Relaxed structures from a DFT study of CH3CCHCCH2 adsorbed on Al-terminated θ-CuAl2(001) precovered with 10.9 O per nm²

They can include metastable forms and reference structures, such as a clean host or a free molecule. Learned potentials proposed many of the starting structures, and made any amorphous part.

A slab (Al64C5Cu24H6O16), relaxed in rev-vdW-DF2 with the first 48 atoms held:
115
Lattice="12.0884 0 0 0 12.0884 0 0 0 25" pbc="T T F"
Al 3.979 0.957 6
Al 10.023 0.957 6
Al 0.957 2.065 6
Al 7.001 2.065 6
Al 5.088 3.979 6
Al 11.132 3.979 6
Al 2.065 5.088 6
Al 8.11 5.088 6
Al 3.979 7.001 6
Al 10.023 7.001 6
Al 0.957 8.11 6
Al 7.001 8.11 6
Al 5.088 10.023 6
Al 11.132 10.023 6
Al 2.065 11.132 6
Al 8.11 11.132 6
Cu 0 0 7.218
Cu 6.044 0 7.218
Cu 3.022 3.022 7.218
Cu 9.066 3.022 7.218
Cu 0 6.044 7.218
Cu 6.044 6.044 7.218
Cu 3.022 9.066 7.218
Cu 9.066 9.066 7.218
Al 2.065 0.957 8.435
Al 8.11 0.957 8.435
Al 5.088 2.065 8.435
Al 11.132 2.065 8.435
Al 0.957 3.979 8.435
Al 7.001 3.979 8.435
Al 3.979 5.088 8.435
Al 10.023 5.088 8.435
Al 2.065 7.001 8.435
Al 8.11 7.001 8.435
Al 5.088 8.11 8.435
Al 11.132 8.11 8.435
Al 0.957 10.023 8.435
Al 7.001 10.023 8.435
Al 3.979 11.132 8.435
Al 10.023 11.132 8.435
Cu 0 0 9.653
Cu 6.044 0 9.653
Cu 3.022 3.022 9.653
Cu 9.066 3.022 9.653
Cu 0 6.044 9.653
Cu 6.044 6.044 9.653
Cu 3.022 9.066 9.653
Cu 9.066 9.066 9.653
Al 7.033 2.051 10.731
Al 5.121 3.984 10.736
Al 0.883 8.192 10.732
Al 0.992 2.148 10.82
Al 2.047 5.093 10.764
Al 4.007 7.01 10.764
Al 7.025 8.026 10.792
Al 2.042 11.106 10.814
Al 8.09 11.233 10.796
Al 3.937 1.045 10.943
Al 8.044 5.092 10.906
Al 10.035 7.033 10.913
Al 10.082 1.1 11.034
Al 11.03 4.033 10.991
Al 5.108 10.056 10.966
Al 11.038 10.22 11.01
Cu 5.939 0.147 12.049
Cu 3.086 3.196 12.015
Cu 0.007 6.137 12.009
Cu 3 9.046 12.019
Cu 9.024 9.191 12.031
Cu 8.894 3.128 12.126
Cu 5.965 6.045 12.069
Cu 12.069 0.23 12.194
Al 7.095 1.903 13.42
Al 4.853 4.249 13.437
Al 2.013 4.851 13.649
Al 7.191 7.631 13.598
Al 2.043 10.963 13.592
Al 4.211 7.002 13.657
O 1.434 0.515 13.794
Al 10.328 6.605 13.786
O 2.802 8.097 13.826
O 7.992 9.227 13.769
Al 11.037 9.845 13.779
Al 9.996 0.7 13.946
O 0.866 6.197 13.875
Al 0.99 7.999 13.866
Al 5.092 9.792 13.854
Al 2.315 2.043 13.968
Al 8.494 4.659 14.101
O 8.525 6.524 14.13
O 8.187 0.668 14.203
Al 11.388 3.441 14.232
O 0.763 9.834 14.15
Al 4.873 0.215 14.271
O 3.632 5.401 14.303
O 5.516 8.109 14.338
O 11.181 8.086 14.298
O 3.695 10.875 14.313
Al 7.959 10.944 14.255
O 1.098 3.454 14.411
O 10.362 4.885 14.477
O 9.877 11.013 14.511
C 6.001 3.116 14.698
O 6.184 10.982 14.737
O 10.742 1.98 14.814
C 3.916 1.669 15.322
C 7.127 3.947 15.386
C 5.023 2.542 15.573
H 6.709 4.801 15.956
H 7.655 3.317 16.128
H 2.43 0.443 16.404
C 3.203 1.197 16.613
H 5.174 2.796 16.642
H 2.703 2.038 17.122
H 3.904 0.748 17.337

A slab (Al64C5Cu24H6O16), relaxed in rev-vdW-DF2 with the first 48 atoms held:
115
Lattice="12.0884 0 0 0 12.0884 0 0 0 25" pbc="T T F"
Al 3.979 0.957 6
Al 10.023 0.957 6
Al 0.957 2.065 6
Al 7.001 2.065 6
Al 5.088 3.979 6
Al 11.132 3.979 6
Al 2.065 5.088 6
Al 8.11 5.088 6
Al 3.979 7.001 6
Al 10.023 7.001 6
Al 0.957 8.11 6
Al 7.001 8.11 6
Al 5.088 10.023 6
Al 11.132 10.023 6
Al 2.065 11.132 6
Al 8.11 11.132 6
Cu 0 0 7.218
Cu 6.044 0 7.218
Cu 3.022 3.022 7.218
Cu 9.066 3.022 7.218
Cu 0 6.044 7.218
Cu 6.044 6.044 7.218
Cu 3.022 9.066 7.218
Cu 9.066 9.066 7.218
Al 2.065 0.957 8.435
Al 8.11 0.957 8.435
Al 5.088 2.065 8.435
Al 11.132 2.065 8.435
Al 0.957 3.979 8.435
Al 7.001 3.979 8.435
Al 3.979 5.088 8.435
Al 10.023 5.088 8.435
Al 2.065 7.001 8.435
Al 8.11 7.001 8.435
Al 5.088 8.11 8.435
Al 11.132 8.11 8.435
Al 0.957 10.023 8.435
Al 7.001 10.023 8.435
Al 3.979 11.132 8.435
Al 10.023 11.132 8.435
Cu 0 0 9.653
Cu 6.044 0 9.653
Cu 3.022 3.022 9.653
Cu 9.066 3.022 9.653
Cu 0 6.044 9.653
Cu 6.044 6.044 9.653
Cu 3.022 9.066 9.653
Cu 9.066 9.066 9.653
Al 1.006 2.131 10.744
Al 2.071 5.081 10.728
Al 9.98 0.94 10.807
Al 7.057 2.048 10.765
Al 5.103 3.961 10.77
Al 8.095 5.092 10.812
Al 4.014 6.997 10.767
Al 0.912 8.177 10.763
Al 1.994 11.061 10.794
Al 3.917 0.954 10.894
Al 7.024 8.022 10.855
Al 7.974 11.127 10.91
Al 11.196 4.087 11.008
Al 10.094 7.027 10.983
Al 5.111 10.104 11.017
Al 11.017 10.175 11.036
Cu 9.309 3.023 12.023
Cu 3.033 3.053 11.996
Cu 3.081 9.033 11.998
Cu 5.965 0.238 12.092
Cu 12.021 0.309 12.067
Cu 5.949 5.968 12.091
Cu 0.221 6.158 12.148
Cu 9.1 9.15 12.145
Al 1.794 4.737 13.433
Al 4.672 4.124 13.464
Al 1.664 10.988 13.465
O 8.192 3.169 13.576
Al 4.138 6.836 13.617
O 1.092 0.541 13.75
Al 6.97 1.881 13.723
Al 7.048 7.649 13.699
Al 0.959 7.925 13.725
Al 10.181 6.472 13.815
O 7.82 9.269 13.802
Al 7.147 10.922 13.827
Al 2.064 2.018 13.955
O 2.845 8.108 14.022
Al 10.88 9.593 13.994
O 0.608 9.686 14.009
Al 4.496 0.047 14.13
Al 11.121 3.344 14.103
O 3.38 5.308 14.208
O 8.35 6.476 14.23
O 0.856 3.43 14.332
Al 4.343 9.437 14.281
O 3.204 10.844 14.32
O 7.967 0.402 14.422
O 11.168 7.828 14.459
O 5.36 7.931 14.463
Al 9.744 0.435 14.606
Al 8.241 4.644 14.582
O 10.143 4.795 14.589
O 5.593 10.732 14.729
O 10.548 1.901 14.85
C 5.716 3.082 14.892
O 10.262 10.931 14.874
C 3.652 1.523 15.282
C 4.679 2.457 15.646
C 6.65 4.079 15.693
H 6.068 4.948 16.054
H 1.999 0.406 16.259
C 2.921 0.943 16.524
H 6.997 3.567 16.613
H 4.678 2.728 16.721
H 3.55 0.228 17.081
H 2.642 1.749 17.223

A slab (Al64Cu24O16), relaxed in rev-vdW-DF2 with the first 48 atoms held:
104
Lattice="12.0884 0 0 0 12.0884 0 0 0 25" pbc="T T F"
Al 3.979 0.957 6
Al 10.023 0.957 6
Al 0.957 2.065 6
Al 7.001 2.065 6
Al 5.088 3.979 6
Al 11.132 3.979 6
Al 2.065 5.088 6
Al 8.11 5.088 6
Al 3.979 7.001 6
Al 10.023 7.001 6
Al 0.957 8.11 6
Al 7.001 8.11 6
Al 5.088 10.023 6
Al 11.132 10.023 6
Al 2.065 11.132 6
Al 8.11 11.132 6
Cu 0 0 7.218
Cu 6.044 0 7.218
Cu 3.022 3.022 7.218
Cu 9.066 3.022 7.218
Cu 0 6.044 7.218
Cu 6.044 6.044 7.218
Cu 3.022 9.066 7.218
Cu 9.066 9.066 7.218
Al 2.065 0.957 8.435
Al 8.11 0.957 8.435
Al 5.088 2.065 8.435
Al 11.132 2.065 8.435
Al 0.957 3.979 8.435
Al 7.001 3.979 8.435
Al 3.979 5.088 8.435
Al 10.023 5.088 8.435
Al 2.065 7.001 8.435
Al 8.11 7.001 8.435
Al 5.088 8.11 8.435
Al 11.132 8.11 8.435
Al 0.957 10.023 8.435
Al 7.001 10.023 8.435
Al 3.979 11.132 8.435
Al 10.023 11.132 8.435
Cu 0 0 9.653
Cu 6.044 0 9.653
Cu 3.022 3.022 9.653
Cu 9.066 3.022 9.653
Cu 0 6.044 9.653
Cu 6.044 6.044 9.653
Cu 3.022 9.066 9.653
Cu 9.066 9.066 9.653
Al 0.968 2.128 10.731
Al 0.91 8.201 10.735
Al 7.027 2.083 10.751
Al 5.104 3.996 10.759
Al 2.059 5.079 10.782
Al 8.065 5.103 10.8
Al 4.007 7.028 10.8
Al 6.987 8.068 10.77
Al 2.021 11.111 10.842
Al 8.077 11.169 10.791
Al 3.953 1.006 10.911
Al 10.022 1.035 10.949
Al 11.065 4.045 10.947
Al 10.038 7.046 10.915
Al 5.075 10.084 10.995
Al 11.05 10.175 10.984
Cu 6.025 0.156 12.008
Cu 0.023 6.18 12.02
Cu 9.062 9.125 12.041
Cu 12 0.2 12.129
Cu 3.12 3.144 12.065
Cu 8.98 3.101 12.088
Cu 5.995 6.048 12.094
Cu 3.01 9.127 12.057
Al 1.513 2.123 13.435
Al 7.011 2.143 13.515
Al 4.902 4.238 13.502
Al 1.953 4.903 13.633
Al 8.239 4.897 13.607
Al 7.042 7.807 13.578
Al 1.974 11.054 13.645
Al 4.146 7.047 13.66
O 7.973 9.314 13.729
Al 10.1 6.82 13.761
Al 10.996 9.931 13.77
O 1.161 0.5 13.916
Al 9.886 0.81 13.867
Al 11.051 3.619 13.939
O 0.86 6.285 13.875
Al 0.944 8.067 13.921
O 2.769 8.182 13.903
Al 4.875 9.875 13.883
Al 7.894 11.036 14.142
Al 4.964 0.353 14.205
O 8.077 0.777 14.154
O 0.775 3.601 14.186
O 8.292 6.665 14.165
O 0.716 9.884 14.178
O 10.089 5.07 14.268
O 3.608 5.41 14.281
O 5.412 8.208 14.346
O 11.108 8.172 14.324
O 3.629 11.147 14.382
O 9.812 11.133 14.418
O 6.122 11.021 14.621
O 10.617 2.129 14.672
